Relaxed point defects in GdV3O6 (P212121)

Each is one defect in a periodic cell, named by the atoms that it adds and removes. Nearby atoms may have rearranged, and its site needn't be the most stable one. Unless it was free, the lattice is the bulk crystal's, which may come from another functional.

One interstitial He atom (Gd8HeO48V24, net moment 20 μB), relaxed in r2SCAN with the lattice free:
81
Lattice="0.0098 -8.7467 0.0004 -9.2773 0.0104 -0.0013 -18.5562 0.0213 -10.7873" pbc="T T T"
O -18.877 -7.981 -10.512
O -18.749 -2.212 -10.507
O -18.673 -5.109 -10.359
O -21.241 -0.706 -9.94
Gd -25.592 -5.288 -9.807
O -21.278 -3.603 -9.835
Gd -25.523 -1.938 -9.795
O -21.249 -6.593 -9.732
V -22.543 -5.065 -9.415
V -22.703 -7.987 -9.324
V -22.566 -2.22 -9.29
V -19.319 -0.652 -9.262
V -19.322 -6.51 -9.217
V -19.305 -3.599 -9.177
O -24.026 -3.634 -8.952
O -23.93 -6.56 -8.896
O -23.887 -0.698 -8.815
O -17.403 -3.573 -8.425
O -17.489 -0.673 -8.429
O -17.511 -6.508 -8.281
O -19.638 -2.111 -7.945
O -19.701 -7.961 -7.786
O -19.577 -5.01 -7.83
O -13.218 -5.085 -7.413
O -13.074 -7.999 -7.268
O -13.203 -2.174 -7.325
V -17.795 -8.026 -7.046
V -17.778 -2.13 -7.022
V -14.523 -6.592 -6.922
V -17.78 -5.02 -6.941
V -14.412 -3.625 -6.902
V -14.578 -0.683 -6.81
O -15.857 -2.221 -6.471
O -15.845 -7.981 -6.393
Gd -11.547 -6.317 -6.44
Gd -11.538 -0.904 -6.404
O -15.862 -5.088 -6.291
He -11.513 -3.583 -6.312
O -18.452 -0.731 -5.862
O -18.365 -6.563 -5.703
O -18.218 -3.592 -5.706
O -13.718 -6.497 -5.114
O -13.591 -0.733 -5.119
O -13.794 -3.603 -4.967
O -11.232 -8.005 -4.549
Gd -16.225 -6.762 -4.401
O -11.187 -5.118 -4.413
Gd -16.152 -3.413 -4.414
O -11.218 -2.109 -4.31
V -9.919 -3.649 -4.005
V -13.152 -8.06 -3.866
V -9.902 -6.489 -3.889
V -9.769 -0.724 -3.927
V -13.161 -5.113 -3.778
V -13.146 -2.203 -3.819
O -8.443 -5.077 -3.551
O -8.538 -2.152 -3.499
O -8.586 -8.008 -3.416
O -5.705 -8.047 -3.037
O -5.788 -5.148 -3.031
O -5.678 -2.216 -2.885
O -12.832 -6.596 -2.543
O -12.887 -3.712 -2.426
O -12.774 -0.749 -2.39
O -9.977 -3.639 -2.011
O -10.006 -6.538 -1.922
O -10.115 -0.72 -1.875
V -5.4 -0.695 -1.651
V -5.415 -6.592 -1.628
V -8.787 -5.099 -1.502
V -5.412 -3.702 -1.545
V -8.668 -2.129 -1.526
V -8.616 -8.035 -1.414
O -7.339 -6.501 -1.078
Gd -2.366 -2.42 -1.05
Gd -2.38 -7.823 -1.01
O -7.347 -0.739 -1
O -7.329 -3.634 -0.896
O -4.746 -7.992 -0.468
O -4.974 -5.133 -0.315
O -4.83 -2.16 -0.308
